Relaxed point defects in AlMg4Ag2In2LiS10 (C2)

Each is one defect in a periodic cell, named by the atoms that it adds and removes. Nearby atoms may have rearranged, and its site needn't be the most stable one. Unless it was free, the lattice is the bulk crystal's, which may come from another functional.

Al in place of one S atom (Ag6Al4In6Li3Mg12S29, charge +4, atomic moments summing to 0.4 μB), loosely relaxed in r2SCAN:
60
Lattice="6.2644 8.6255 -0.0193 6.2644 -8.6255 -0.0193 -0.3391 0 -12.6619" pbc="T T T"
S 7.728 -4.225 -12.214
S 1.448 -1.123 -12.112
S 7.605 1.643 -12.102
Mg 3.767 0.023 -11.678
Mg 9.314 3.199 -11.5
Mg 9.627 -2.86 -11.448
S 5.208 4.232 -10.962
S 5.336 -1.651 -10.938
Ag 7.267 -5.71 -10.261
Al 0.85 0.322 -10.32
Ag 7.18 5.596 -10.271
Ag 7.068 0.062 -10.183
S 2.933 1.194 -9.662
S 8.953 -1.551 -9.496
S 9.062 4.247 -9.406
In 4.76 -2.97 -8.837
In 4.82 2.938 -8.846
S 6.654 7.557 -8.606
S 6.572 -4.475 -8.259
In 10.582 -0.287 -8.327
S 6.555 1.436 -8.181
Mg 8.316 -2.97 -7.553
Mg 2.432 0.029 -7.511
Mg 8.371 2.865 -7.487
S 4.114 4.429 -7.065
S 4.209 -1.461 -6.992
S 10.333 1.526 -6.845
Li 6.083 -5.785 -6.312
Li 6.067 -0.007 -6.286
Li 6.023 5.56 -6.089
S 1.808 1.561 -5.785
S 8.002 -1.393 -5.715
S 8.011 4.379 -5.626
Mg 3.715 -2.9 -5.068
Mg 3.692 2.98 -5.087
Mg 9.809 0.037 -4.939
S 5.595 -4.285 -4.525
S 5.483 1.502 -4.517
S 5.51 7.294 -4.548
In 1.219 -0.004 -4.023
In 7.45 -2.899 -3.834
In 7.324 2.869 -3.803
S 3.038 -1.454 -3.191
S 3.2 4.442 -3.174
S 9.207 1.444 -3.092
Ag 4.871 -5.661 -2.616
Ag 5.021 0.007 -2.569
Ag 5.071 6.154 -2.358
S 6.882 -7.229 -1.982
S 6.858 -1.559 -1.738
S 6.845 4.34 -1.728
Mg 2.609 -2.963 -1.4
Mg 2.522 2.965 -1.384
Mg 8.589 0.106 -1.222
Al 6.366 8.279 -0.772
S 4.47 1.67 -0.684
S 4.491 -4.214 -0.545
S 10.625 -1.059 -0.342
Al 6.206 2.921 -0.066
Al 6.287 -2.945 -0.04

Al in place of one S atom (Ag6Al4In6Li3Mg12S29, charge -2, atomic moments summing to 0.4 μB), relaxed in r2SCAN:
60
Lattice="6.2644 8.6255 -0.0193 6.2644 -8.6255 -0.0193 -0.3391 0 -12.6619" pbc="T T T"
Al 5.86 2.886 -12.657
Al 12.083 -0.01 -12.649
S 7.691 -3.997 -12.231
S 1.374 -1.275 -12.187
S 7.67 1.615 -12.16
Mg 9.636 2.923 -11.48
Mg 9.734 -2.844 -11.424
Mg 3.169 0.116 -11.219
S 5.237 -1.451 -10.975
S 5.391 4.3 -10.973
S 5.1 -7.367 -10.859
Ag 7.112 -5.832 -10.616
Ag 7.39 5.774 -10.256
Ag 7.203 0.046 -10.135
S 2.998 -4.378 -9.468
S 9.121 -1.538 -9.465
Al 2.535 1.786 -9.119
In 4.957 -2.939 -8.943
In 11.035 -0.117 -8.788
In 4.826 2.899 -8.711
S 6.845 -4.318 -8.412
S 6.495 6.901 -8.19
S 6.803 1.508 -8.135
Mg 2.297 -0.64 -7.831
Mg 8.668 -2.95 -7.508
Mg 8.631 2.885 -7.542
S 4.323 -1.589 -6.98
S 10.516 1.445 -6.968
S 1.996 1.543 -6.892
S 4.309 4.432 -6.69
Li 6.223 -5.788 -6.578
Li 6.153 0.01 -6.349
Li 6.127 5.815 -6.039
S 8.074 -1.419 -5.656
S 8.068 4.314 -5.647
Mg 3.469 2.676 -5.168
Mg 3.771 -3 -5.008
Mg 10.03 -0.033 -5.042
S 5.673 -4.431 -4.582
S 5.436 1.389 -4.486
S 5.757 7.477 -4.398
In 1.505 0.478 -3.903
In 7.305 2.787 -3.859
In 7.467 -2.963 -3.819
S 3.072 -1.626 -3.183
S 9.237 1.378 -3.187
S 3.067 4.182 -3.175
Ag 4.939 5.879 -2.686
Ag 4.919 -5.703 -2.53
Ag 4.777 0.073 -2.418
S 6.825 -1.497 -1.819
S 6.794 4.18 -1.787
S 6.753 -7.168 -1.506
Mg 2.399 -2.848 -1.28
Mg 8.704 0.036 -1.245
Mg 2.423 2.897 -1.191
S 10.656 -1.29 -0.566
S 4.41 -4.11 -0.526
S 4.386 1.603 -0.401
Al 6.19 -2.8 -0.061

Al in place of one Li atom (Ag6Al4In6Li2Mg12S30, charge +2), relaxed in r2SCAN:
60
Lattice="6.2644 8.6255 -0.0193 6.2644 -8.6255 -0.0193 -0.3391 0 -12.6619" pbc="T T T"
S 1.476 -1.251 -12.154
S 7.723 1.611 -12.182
S 7.737 -4.133 -12.12
Mg 9.702 2.902 -11.525
Mg 9.734 -2.823 -11.449
Mg 3.474 0.021 -11.45
S 5.331 -7.262 -10.949
S 5.348 -1.568 -10.922
S 5.337 4.228 -10.936
Ag 7.305 -5.765 -10.213
Ag 7.256 0.051 -10.225
Ag 7.266 5.794 -10.209
S 9.175 -1.476 -9.482
S 2.953 1.367 -9.496
S 9.175 4.213 -9.541
In 11.139 -0.077 -8.953
In 4.728 -2.915 -8.882
In 4.873 2.811 -8.879
S 6.742 1.426 -8.187
S 6.712 7.194 -8.18
S 6.668 -4.389 -8.113
Mg 8.601 -2.881 -7.574
Mg 2.293 -0.009 -7.624
Mg 8.513 2.917 -7.591
S 4.194 -1.428 -7
S 10.588 1.566 -6.987
S 4.203 4.314 -7.026
Al 6.095 -5.714 -6.355
Li 6.094 0.007 -6.353
Li 6.093 5.73 -6.352
S 7.997 -1.424 -5.709
S 1.602 1.564 -5.723
S 7.986 4.317 -5.681
Mg 3.593 -2.885 -5.135
Mg 9.897 -0.005 -5.085
Mg 3.678 2.911 -5.118
S 5.527 -4.39 -4.594
S 5.449 1.424 -4.515
S 5.474 7.193 -4.523
In 7.466 -2.913 -3.827
In 1.053 -0.081 -3.76
In 7.317 2.812 -3.828
S 3.015 -1.479 -3.228
S 9.239 1.371 -3.213
S 3.015 4.21 -3.17
Ag 4.895 -5.771 -2.49
Ag 4.928 0.047 -2.477
Ag 4.921 5.788 -2.493
S 6.865 -7.268 -1.76
S 6.845 -1.567 -1.787
S 6.855 4.227 -1.77
Mg 2.459 -2.825 -1.259
Mg 8.72 0.023 -1.259
Mg 2.492 2.9 -1.186
S 4.458 -4.132 -0.59
S 10.718 -1.249 -0.554
S 4.472 1.611 -0.525
Al 6.267 -2.917 -0.023
Al 6.267 2.874 -0.022
Al 6.267 8.606 -0.022

Al in place of one Li atom (Ag6Al4In6Li2Mg12S30, charge +1, atomic moments summing to 0.6 μB), loosely relaxed in r2SCAN:
60
Lattice="6.2644 8.6255 -0.0193 6.2644 -8.6255 -0.0193 -0.3391 0 -12.6619" pbc="T T T"
Al 12.181 -0.009 -12.685
S 7.724 1.628 -12.189
S 7.724 -4.115 -12.124
S 1.455 -1.257 -12.137
Mg 3.452 0.051 -11.508
Mg 9.7 2.916 -11.482
Mg 9.721 -2.824 -11.442
S 5.34 -1.465 -11.062
S 5.318 -7.267 -10.926
S 5.328 4.227 -10.937
Ag 7.302 -5.764 -10.215
Ag 7.261 0.048 -10.235
Ag 7.275 5.784 -10.187
S 9.165 -1.489 -9.473
S 2.962 1.361 -9.519
S 9.181 4.231 -9.519
In 4.801 -2.835 -8.907
In 11.125 -0.079 -8.924
In 4.878 2.798 -8.879
S 6.746 1.414 -8.182
S 6.707 7.196 -8.167
S 6.696 -4.43 -8.094
Mg 8.592 -2.914 -7.578
Mg 2.284 0.01 -7.62
Mg 8.516 2.919 -7.597
S 10.581 1.564 -6.964
S 4.231 4.319 -7.032
S 4.145 -1.393 -6.941
Al 6.126 -5.731 -6.363
Li 6.069 0 -6.348
Li 6.098 5.741 -6.333
S 8.002 -1.415 -5.74
S 1.612 1.571 -5.741
S 7.98 4.311 -5.678
Mg 3.591 -2.893 -5.121
Mg 9.911 -0.021 -5.077
Mg 3.665 2.907 -5.136
S 5.52 -4.409 -4.606
S 5.444 1.431 -4.514
S 5.478 7.18 -4.503
In 7.456 -2.919 -3.871
In 1.128 -0.109 -3.763
In 7.316 2.81 -3.828
S 3.064 -1.574 -3.157
S 9.234 1.363 -3.21
S 3.007 4.207 -3.186
Ag 4.907 -5.785 -2.499
Ag 4.923 0.033 -2.484
Ag 4.91 5.789 -2.486
S 6.861 -1.567 -1.83
S 6.849 4.228 -1.768
S 6.857 -7.275 -1.727
Mg 8.714 0.02 -1.254
Mg 2.468 -2.863 -1.206
Mg 2.453 2.919 -1.196
S 4.474 -4.159 -0.575
S 4.454 1.649 -0.565
S 10.709 -1.247 -0.539
Al 6.261 -2.886 -0.058
Al 6.257 2.879 -0.026

Al in place of one Ag atom (Ag5Al4In6Li3Mg12S30, charge +2), loosely relaxed in r2SCAN:
60
Lattice="6.2644 8.6255 -0.0193 6.2644 -8.6255 -0.0193 -0.3391 0 -12.6619" pbc="T T T"
Al 5.878 2.834 -12.649
S 7.767 -4.122 -12.157
S 1.477 -1.265 -12.138
S 7.696 1.456 -11.982
Mg 9.726 -2.825 -11.5
Mg 3.432 0.04 -11.484
Mg 9.775 2.954 -11.449
S 5.319 -7.265 -10.957
S 5.514 -1.386 -10.865
S 5.314 4.211 -10.923
Ag 7.257 -5.718 -10.216
Al 7.219 0.057 -10.204
Ag 7.251 5.816 -10.195
S 8.955 -1.302 -9.61
S 2.851 1.299 -9.514
S 9.156 4.268 -9.522
In 11.067 0.067 -8.876
In 4.687 2.793 -8.927
In 4.789 -2.959 -8.76
S 6.695 1.312 -8.425
S 6.704 -4.306 -8.216
S 6.563 7.185 -8.221
Mg 8.518 -2.873 -7.58
Mg 2.181 -0.047 -7.558
Mg 8.524 2.88 -7.602
S 4.186 4.31 -7.084
S 4.14 -1.408 -6.997
S 10.404 1.482 -7.004
Li 6.092 -5.741 -6.321
Li 6.101 -0.078 -6.343
Li 6.067 5.745 -6.321
S 8.039 -1.411 -5.699
S 1.719 1.453 -5.686
S 7.976 4.311 -5.715
Mg 3.628 -2.896 -5.09
Mg 9.945 -0.003 -5.074
Mg 3.638 2.858 -5.135
S 5.523 1.454 -4.584
S 5.495 -4.291 -4.482
S 5.506 7.182 -4.462
In 7.401 -2.943 -3.857
In 1.117 -0.046 -3.817
In 7.394 2.796 -3.847
S 3.017 -1.501 -3.185
S 9.322 1.412 -3.152
S 3.051 4.247 -3.204
Ag 4.941 0.043 -2.591
Ag 5.003 5.718 -2.474
Ag 4.957 -5.639 -2.426
S 6.874 -7.263 -1.753
S 6.892 -1.502 -1.777
S 6.947 4.128 -1.691
Mg 8.797 -0.015 -1.297
Mg 2.484 2.919 -1.267
Mg 2.482 -2.818 -1.246
S 10.764 -1.269 -0.555
S 4.467 1.586 -0.566
S 4.491 -4.029 -0.449
Al 6.354 -2.843 -0.041
Al 0.03 -0.002 -0.014

Al in place of one Ag atom (Ag5Al4In6Li3Mg12S30, charge +1, atomic moments summing to 0.6 μB), loosely relaxed in r2SCAN:
60
Lattice="6.2644 8.6255 -0.0193 6.2644 -8.6255 -0.0193 -0.3391 0 -12.6619" pbc="T T T"
Al 5.876 2.852 -12.663
S 7.749 -4.114 -12.162
S 1.463 -1.257 -12.138
S 7.697 1.484 -12.001
Mg 9.723 -2.821 -11.519
Mg 3.428 0.047 -11.481
Mg 9.768 2.962 -11.448
S 5.322 -7.251 -10.973
S 5.309 4.233 -10.962
S 5.522 -1.347 -10.931
Ag 7.255 -5.705 -10.194
Al 7.242 0.044 -10.226
Ag 7.247 5.806 -10.191
S 8.977 -1.328 -9.622
S 2.844 1.294 -9.51
S 9.111 4.217 -9.511
In 11.089 0.055 -8.866
In 4.706 2.808 -8.907
In 4.771 -2.947 -8.782
S 6.711 1.252 -8.42
S 6.701 -4.327 -8.175
S 6.595 7.168 -8.195
Mg 8.506 -2.877 -7.592
Mg 2.203 -0.052 -7.553
Mg 8.509 2.834 -7.606
S 10.415 1.481 -6.976
S 4.172 4.338 -7.034
S 4.134 -1.406 -6.939
Li 6.088 -5.744 -6.302
Li 6.091 -0.09 -6.337
Li 6.067 5.742 -6.309
S 8.04 -1.402 -5.71
S 1.721 1.459 -5.683
S 7.979 4.304 -5.726
Mg 3.622 -2.903 -5.08
Mg 9.949 -0.008 -5.074
Mg 3.638 2.863 -5.13
S 5.522 1.452 -4.584
S 5.493 -4.292 -4.47
S 5.512 7.182 -4.455
In 7.411 -2.943 -3.877
In 7.401 2.796 -3.861
In 1.129 -0.046 -3.824
S 3.014 -1.51 -3.17
S 9.325 1.405 -3.156
S 3.051 4.242 -3.195
Ag 4.944 0.038 -2.589
Ag 5.011 5.71 -2.473
Ag 4.958 -5.641 -2.417
S 6.881 -7.261 -1.766
S 6.902 -1.5 -1.809
S 6.952 4.133 -1.717
Mg 8.782 0.002 -1.288
Mg 2.479 2.925 -1.253
Mg 2.473 -2.817 -1.229
S 10.756 -1.255 -0.575
S 4.463 1.595 -0.575
S 4.489 -4.021 -0.457
Al 6.349 -2.816 -0.056
Al 0.021 0.011 -0.019

In in place of one S atom (Ag6Al3In7Li3Mg12S29, charge +1), relaxed in r2SCAN:
60
Lattice="6.2644 8.6255 -0.0193 6.2644 -8.6255 -0.0193 -0.3391 0 -12.6619" pbc="T T T"
Al 6.01 -2.88 -12.653
Al 5.898 2.832 -12.587
Mg 3.674 -0.758 -12.528
S 7.791 -4.122 -12.161
S 1.366 -1.414 -12.17
S 7.714 1.605 -12.135
Mg 9.614 2.991 -11.476
Mg 9.831 -2.859 -11.394
S 5.144 -7.301 -11.006
S 5.386 -1.5 -10.941
S 5.209 4.03 -10.81
In 2.438 1.449 -10.51
Ag 6.609 -5.417 -10.301
Ag 7.336 0.075 -10.093
Ag 7.077 5.611 -10.128
S 2.908 -4.347 -9.458
S 9.243 -1.509 -9.473
In 4.799 -2.895 -8.836
In 11.087 -0.002 -8.833
In 4.546 2.413 -8.511
S 0.649 -1.169 -8.355
S 6.725 -4.26 -8.161
S 6.771 1.427 -8.097
Mg 8.654 -2.888 -7.538
Mg 8.553 2.893 -7.536
Mg 2.449 0.131 -7.414
S 4.253 -1.405 -6.954
S 10.496 1.495 -6.984
S 4.319 4.401 -6.935
Li 6.259 5.835 -6.483
Li 6.115 -5.723 -6.298
Li 6.201 -0.024 -6.313
S 8.072 -1.419 -5.653
S 1.809 1.569 -5.59
S 8.06 4.356 -5.623
Mg 9.973 0.007 -5.1
Mg 3.698 -2.865 -5.043
Mg 3.742 2.999 -5.045
S 5.598 7.221 -4.572
S 5.504 1.436 -4.492
S 5.533 -4.283 -4.435
In 7.423 -2.91 -3.823
In 1.142 0.005 -3.805
In 7.41 2.776 -3.844
S 9.329 1.371 -3.161
S 3.024 -1.481 -3.093
S 3.054 4.301 -3.108
Ag 4.987 5.879 -2.563
Ag 4.959 0.054 -2.506
Ag 4.901 -5.642 -2.413
S 6.739 4.111 -1.758
S 6.856 -7.263 -1.731
S 6.87 -1.497 -1.724
Mg 2.27 -2.974 -1.337
Mg 2.456 2.909 -1.256
Mg 8.767 0.049 -1.216
S 10.721 -1.298 -0.551
S 4.422 -3.982 -0.495
S 4.404 1.573 -0.464
Al 6.239 8.593 -0.046

In in place of one S atom (Ag6Al3In7Li3Mg12S29, charge +3), loosely relaxed in r2SCAN:
60
Lattice="6.2644 8.6255 -0.0193 6.2644 -8.6255 -0.0193 -0.3391 0 -12.6619" pbc="T T T"
Al 6.023 -2.905 -12.611
S 7.751 1.642 -12.171
S 7.79 -4.167 -12.128
S 1.449 -1.256 -12.132
Mg 9.712 -2.767 -11.496
Mg 9.699 2.965 -11.483
S 5.267 4.217 -11.007
S 5.291 -7.297 -10.93
S 5.323 -1.528 -10.923
Ag 7.253 0.043 -10.266
Ag 7.277 5.598 -10.281
Ag 6.932 -5.535 -10.202
In 2.099 0.588 -9.941
S 9.132 -1.505 -9.526
S 9.167 4.2 -9.473
In 4.737 -2.911 -8.818
In 10.934 -0.012 -8.849
In 5.203 3.169 -8.791
S 6.763 7.344 -8.47
S 6.704 1.441 -8.233
S 6.647 -4.272 -8.132
Mg 8.48 -2.814 -7.574
Mg 8.589 2.848 -7.514
S 4.133 -1.384 -6.951
S 10.495 1.461 -6.975
S 4.171 4.41 -7.02
Mg 1.929 -0.461 -6.744
Li 6.147 5.702 -6.413
Li 6.101 -5.732 -6.262
Li 6.111 -0.019 -6.346
S 8.055 -1.373 -5.651
S 8.074 4.388 -5.676
S 1.772 1.549 -5.513
Mg 10.012 -0.023 -5.078
Mg 3.725 2.939 -5.069
Mg 3.744 -2.867 -4.985
S 5.562 1.483 -4.583
S 5.763 7.294 -4.647
S 5.555 -4.288 -4.413
In 7.459 2.805 -3.878
In 7.419 -2.884 -3.808
In 1.187 0.09 -3.593
S 9.35 1.383 -3.188
S 3.089 4.334 -3.167
S 3.085 -1.439 -2.996
Ag 5.02 5.921 -2.689
Ag 5.038 0.218 -2.553
Ag 4.842 -5.592 -2.397
S 6.756 4.149 -1.818
S 6.832 -7.154 -1.657
S 6.851 -1.494 -1.683
Mg 2.296 -2.986 -1.286
Mg 8.756 0.065 -1.256
Mg 2.527 2.962 -1.27
S 10.75 -1.264 -0.629
S 4.425 -3.977 -0.467
S 4.404 1.603 -0.442
Mg 4.147 -0.777 -0.08
Al 12.491 0.006 -0.065
Al 6.264 2.8 -0.055

In in place of one S atom (Ag6Al3In7Li3Mg12S29, charge -1), loosely relaxed in r2SCAN:
60
Lattice="6.2644 8.6255 -0.0193 6.2644 -8.6255 -0.0193 -0.3391 0 -12.6619" pbc="T T T"
Al 5.909 2.865 -12.678
S 7.78 -4.09 -12.27
S 1.608 -1.449 -12.268
S 7.731 1.692 -12.093
Mg 3.455 -0.039 -11.511
Mg 9.749 -2.761 -11.442
Mg 9.539 3.327 -11.444
In 5.383 -6.933 -10.984
S 5.352 -1.562 -10.941
S 5.289 4.215 -10.945
Ag 7.352 -0.012 -10.177
Ag 7.093 6.011 -10.18
Ag 7.598 -5.288 -10.113
S 2.823 1.333 -9.591
S 9.183 -1.566 -9.446
S 8.971 4.417 -9.379
In 4.754 -2.948 -8.873
In 4.753 2.787 -8.894
In 11.168 0.041 -8.847
S 6.641 1.437 -8.228
S 6.614 -4.309 -8.097
S 6.633 7.077 -7.99
Mg 2.22 -0.093 -7.652
Mg 8.521 2.817 -7.558
Mg 8.505 -2.875 -7.548
S 4.206 -1.391 -7.04
S 4.121 4.267 -7.026
S 10.339 1.419 -6.826
Li 6.099 -0.002 -6.358
Li 5.996 -5.845 -6.299
Li 6.036 5.612 -6.263
S 1.733 1.441 -5.807
S 7.991 4.286 -5.651
S 7.97 -1.437 -5.639
Mg 3.677 -2.931 -5.204
Mg 3.628 2.812 -5.133
Mg 9.892 -0.067 -5.02
S 5.495 -4.333 -4.468
S 5.497 1.428 -4.506
S 5.466 7.107 -4.463
In 1.119 -0.112 -4.004
In 7.367 -2.954 -3.807
In 7.403 2.757 -3.823
S 3.06 -1.502 -3.344
S 3.021 4.212 -3.213
S 9.287 1.336 -3.109
Ag 5.038 -5.837 -2.474
Ag 4.944 -0.006 -2.508
Ag 4.889 5.772 -2.409
S 6.999 -7.393 -1.956
S 6.853 4.187 -1.78
S 6.926 -1.491 -1.745
Mg 2.494 -2.867 -1.464
Mg 2.468 2.85 -1.294
Mg 8.804 0.067 -1.126
S 4.467 -4.048 -0.702
S 4.465 1.594 -0.553
S 10.806 -1.209 -0.511
Al 6.259 -2.868 -0.06
Al 0.236 -0.028 -0.05

In in place of one S atom (Ag6Al3In7Li3Mg12S29, charge -3), loosely relaxed in r2SCAN:
60
Lattice="6.2644 8.6255 -0.0193 6.2644 -8.6255 -0.0193 -0.3391 0 -12.6619" pbc="T T T"
Al 12.06 0.007 -12.625
S 7.576 -3.76 -12.26
S 7.701 1.698 -12.19
S 1.293 -1.268 -12.096
Mg 3.032 0.476 -11.649
Mg 9.717 -2.81 -11.46
S 4.996 -1.08 -11.359
Mg 9.634 3.034 -11.385
S 5.412 4.37 -11.072
Ag 7.423 -5.934 -11.022
S 5.1 -7.314 -10.9
Ag 7.049 -0.053 -10.183
Ag 7.478 5.645 -10.095
S 9.133 -1.537 -9.495
S 3.251 -4.242 -9.42
In 2.405 1.503 -9.038
In 5.531 -2.672 -8.874
In 11.056 -0.129 -8.829
In 4.872 2.741 -8.818
S 7.252 -5.024 -8.402
S 6.956 1.508 -8.195
S 6.54 6.959 -8.126
Mg 8.636 -3.171 -7.682
Mg 8.743 2.98 -7.646
Mg 2.158 -0.436 -7.209
S 10.528 1.411 -6.973
S 4.343 4.354 -6.799
S 4.233 -1.452 -6.746
Li 6.16 -0.021 -6.471
Li 6.255 -5.894 -6.422
Li 6.127 5.691 -6.161
S 8.063 -1.542 -5.824
S 8.11 4.345 -5.669
S 1.738 1.309 -5.495
Mg 9.907 -0.085 -5.153
Mg 3.649 2.795 -5.112
Mg 3.734 -2.902 -4.971
S 5.566 1.428 -4.609
S 5.575 -4.4 -4.548
S 5.491 7.186 -4.392
In 7.43 -2.96 -3.924
In 7.398 2.818 -3.897
In 1.073 -0.055 -3.613
S 9.281 1.339 -3.241
S 2.958 4.152 -3.151
S 2.98 -1.546 -3.055
Ag 4.85 0.101 -2.622
Ag 4.905 -5.7 -2.505
Ag 4.826 5.71 -2.459
S 6.825 -1.441 -1.983
S 6.89 4.251 -1.861
S 6.811 -7.235 -1.626
Mg 8.65 0.09 -1.26
Mg 2.397 -2.823 -1.118
Mg 2.376 3.024 -1.059
S 4.476 1.797 -0.767
S 4.411 -4.092 -0.563
S 10.619 -1.226 -0.597
Al 6.061 -2.577 -0.143
Al 6.254 2.969 -0.078

In in place of one S atom (Ag6Al3In7Li3Mg12S29, charge +2, atomic moments summing to 0.6 μB), relaxed in r2SCAN:
60
Lattice="6.2644 8.6255 -0.0193 6.2644 -8.6255 -0.0193 -0.3391 0 -12.6619" pbc="T T T"
Al 6.051 -2.919 -12.595
Al 5.916 2.826 -12.627
S 1.445 -1.285 -12.159
S 7.831 -4.177 -12.128
S 7.732 1.623 -12.147
Mg 9.66 2.98 -11.472
Mg 9.807 -2.802 -11.428
S 5.212 -7.292 -10.956
S 5.385 -1.515 -10.925
S 5.332 4.195 -10.924
In 2.727 1.432 -10.463
Ag 7.284 5.702 -10.252
Ag 6.78 -5.511 -10.229
Ag 7.301 0.09 -10.146
S 9.173 -1.505 -9.498
S 9.184 4.248 -9.474
In 4.78 -2.901 -8.83
In 11.021 -0.025 -8.833
In 4.825 2.762 -8.773
S 6.723 7.254 -8.336
S 6.69 -4.262 -8.137
S 6.744 1.435 -8.124
Mg 8.572 -2.849 -7.553
Mg 8.563 2.892 -7.53
Mg 2.137 -0.218 -7.162
S 4.207 -1.386 -6.956
S 10.479 1.48 -6.984
S 4.217 4.366 -6.988
Li 6.152 5.753 -6.428
Li 6.087 -5.73 -6.285
Li 6.145 -0.009 -6.309
S 8.048 -1.392 -5.644
S 1.766 1.52 -5.58
S 8.047 4.376 -5.641
Mg 9.976 0.002 -5.09
Mg 3.7 2.946 -5.081
Mg 3.695 -2.858 -5.013
S 5.61 7.225 -4.558
S 5.506 1.459 -4.503
S 5.52 -4.279 -4.425
In 7.426 2.789 -3.866
In 7.405 -2.902 -3.821
In 1.116 0.017 -3.717
S 9.328 1.385 -3.168
S 3.047 4.293 -3.152
S 3.023 -1.471 -3.027
Ag 5.005 0.061 -2.562
Ag 4.951 5.881 -2.57
Ag 4.847 -5.592 -2.393
S 6.707 4.106 -1.79
S 6.825 -7.207 -1.714
S 6.869 -1.509 -1.675
Mg 2.205 -2.973 -1.279
Mg 2.481 2.911 -1.283
Mg 8.773 0.06 -1.225
S 10.747 -1.263 -0.567
S 4.417 -3.936 -0.468
S 4.372 1.549 -0.341
Mg 4.131 -0.924 -0.071
Al 12.516 0.008 -0.046

In in place of one S atom (Ag6Al3In7Li3Mg12S29, charge -2, atomic moments summing to 0.4 μB), loosely relaxed in r2SCAN:
60
Lattice="6.2644 8.6255 -0.0193 6.2644 -8.6255 -0.0193 -0.3391 0 -12.6619" pbc="T T T"
S 7.808 -4.016 -12.268
S 1.568 -1.417 -12.28
S 7.655 1.662 -12.112
Mg 3.412 -0.011 -11.496
Mg 9.759 -2.761 -11.421
Mg 9.536 3.201 -11.448
In 5.451 -6.871 -11.011
S 5.327 -1.542 -10.943
S 5.307 4.214 -10.942
Ag 7.35 -0.016 -10.17
Ag 7.128 6.021 -10.181
Ag 7.485 -5.333 -10.12
S 2.905 1.373 -9.561
S 9.175 -1.573 -9.436
S 8.992 4.397 -9.403
In 4.789 -2.983 -8.891
In 11.169 0.083 -8.942
In 4.818 2.78 -8.875
S 6.703 1.431 -8.187
S 6.662 -4.25 -8.031
S 6.63 7.097 -8.01
Mg 2.223 -0.079 -7.685
Mg 8.578 2.822 -7.56
Mg 8.551 -2.864 -7.529
S 4.198 -1.403 -7.059
S 4.165 4.268 -7.007
S 10.384 1.425 -6.824
Li 6.099 -0.024 -6.36
Li 6.021 -5.823 -6.304
Li 6.062 5.629 -6.284
S 1.743 1.437 -5.815
S 8.002 4.282 -5.654
S 7.988 -1.426 -5.617
Mg 3.679 -2.922 -5.21
Mg 3.628 2.809 -5.135
Mg 9.912 -0.052 -5.023
S 5.486 -4.327 -4.457
S 5.501 1.424 -4.512
S 5.48 7.108 -4.484
In 1.119 -0.092 -3.991
In 7.363 -2.949 -3.797
In 7.413 2.749 -3.825
S 3.048 -1.514 -3.339
S 2.979 4.171 -3.21
S 9.29 1.328 -3.098
Ag 4.928 -0.005 -2.512
Ag 4.874 5.717 -2.475
Ag 5.024 -5.818 -2.448
S 6.959 -7.407 -1.942
S 6.901 -1.48 -1.752
S 6.855 4.179 -1.791
Mg 2.493 -2.863 -1.435
Mg 2.39 2.862 -1.24
Mg 8.813 0.045 -1.109
S 4.457 -4.045 -0.666
S 10.782 -1.306 -0.58
S 4.411 1.608 -0.57
Al 6.26 -2.861 -0.043
Al 0.122 -0.031 -0.021
Al 6.202 2.864 -0.031

In in place of one Li atom (Ag6Al3In7Li2Mg12S30, charge +2), loosely relaxed in r2SCAN:
60
Lattice="6.2644 8.6255 -0.0193 6.2644 -8.6255 -0.0193 -0.3391 0 -12.6619" pbc="T T T"
S 7.737 -4.124 -12.162
S 7.727 1.625 -12.175
S 1.468 -1.254 -12.141
Mg 9.732 -2.838 -11.479
Mg 3.456 0.038 -11.466
Mg 9.703 2.907 -11.499
S 5.324 -7.27 -10.952
S 5.337 -1.528 -10.945
S 5.329 4.227 -10.938
Ag 7.317 -5.782 -10.293
Ag 7.256 0.061 -10.224
Ag 7.259 5.787 -10.203
S 9.16 -1.492 -9.526
S 2.925 1.358 -9.496
S 9.174 4.222 -9.526
In 11.116 -0.111 -8.982
In 4.724 -2.879 -8.918
In 4.836 2.812 -8.888
S 6.708 -4.298 -8.267
S 6.698 1.425 -8.196
S 6.697 7.188 -8.178
Mg 8.611 -2.851 -7.589
Mg 2.303 -0.046 -7.629
Mg 8.465 2.913 -7.604
S 4.206 -1.437 -7.003
S 10.452 1.459 -7.039
S 4.187 4.315 -7.027
In 6.097 -5.717 -6.355
Li 6.094 0.006 -6.353
Li 6.092 5.719 -6.352
S 7.984 -1.434 -5.707
S 1.738 1.456 -5.671
S 8.001 4.318 -5.681
Mg 3.583 -2.855 -5.12
Mg 9.886 -0.041 -5.08
Mg 3.727 2.906 -5.106
S 5.494 1.423 -4.505
S 5.487 7.187 -4.525
S 5.487 -4.299 -4.442
In 7.47 -2.878 -3.792
In 7.355 2.815 -3.82
In 1.073 -0.117 -3.729
S 3.03 -1.496 -3.184
S 9.268 1.363 -3.211
S 3.017 4.219 -3.185
Ag 4.929 0.056 -2.478
Ag 4.925 5.785 -2.499
Ag 4.888 -5.785 -2.413
S 6.872 -7.274 -1.757
S 6.857 -1.528 -1.764
S 6.86 4.227 -1.768
Mg 2.46 -2.839 -1.229
Mg 8.738 0.041 -1.244
Mg 2.493 2.904 -1.212
S 10.725 -1.251 -0.564
S 4.457 -4.121 -0.55
S 4.468 1.625 -0.531
Al 6.267 -2.894 -0.024
Al 6.267 2.877 -0.022
Al 6.267 8.605 -0.022
